Relaxed surfaces of Hf3ZrN4 (P63/mmc)

Miller indices refer to the conventional cell with roughly a = 3.2 Å, c = 21.3 Å. A slab's termination, or an adsorbate's site, needn't be the most stable one. Unless it was free, the lattice is the bulk crystal's, which may come from another functional.

A (10-10) slab with Hf2N8Zr2 beyond the crystal's formula (Hf20N32Zr8), relaxed in r2SCAN:
60
Lattice="3.1943 0 0 0 21.244 0 0 0 25.1432" pbc="T T F"
N 0 11.787 7.805
Zr 0 15.933 7.777
N 0 20.079 7.805
Hf 1.597 10.723 8.479
N 1.597 14.539 8.484
N 1.597 17.327 8.484
Hf 1.597 21.143 8.479
N 1.597 3.947 8.556
N 1.597 6.675 8.556
Zr 0 5.311 8.924
Hf 0 13.283 9.214
Hf 0 18.583 9.214
N 0 1.254 9.412
N 0 9.368 9.412
Hf 1.597 2.68 10.033
Hf 1.597 7.942 10.033
N 1.597 11.925 10.25
N 1.597 19.941 10.25
Zr 1.597 15.933 10.399
N 0 3.878 11.117
N 0 6.744 11.117
Hf 0 0.025 11.267
Hf 0 10.597 11.267
N 0 14.475 11.259
N 0 17.391 11.259
Zr 1.597 5.311 12.027
N 1.597 1.37 12.063
N 1.597 9.252 12.063
Hf 1.597 13.236 12.171
Hf 1.597 18.63 12.171
Hf 0 2.614 12.972
Hf 0 8.008 12.972
N 0 11.992 13.08
Zr 0 15.933 13.116
N 0 19.874 13.08
N 1.597 3.853 13.885
N 1.597 6.769 13.885
Hf 1.597 10.647 13.876
Hf 1.597 21.219 13.876
N 1.597 14.5 14.026
N 1.597 17.366 14.026
Zr 0 5.311 14.745
N 0 1.303 14.893
N 0 9.319 14.893
Hf 0 13.302 15.11
Hf 0 18.564 15.11
N 1.597 11.877 15.732
N 1.597 19.99 15.732
Hf 1.597 2.661 15.929
Hf 1.597 7.961 15.929
Zr 1.597 15.933 16.219
N 0 14.569 16.588
N 0 17.297 16.588
Hf 0 0.101 16.664
N 0 3.917 16.659
N 0 6.705 16.659
Hf 0 10.521 16.664
N 1.597 1.165 17.338
N 1.597 9.457 17.338
Zr 1.597 5.311 17.366
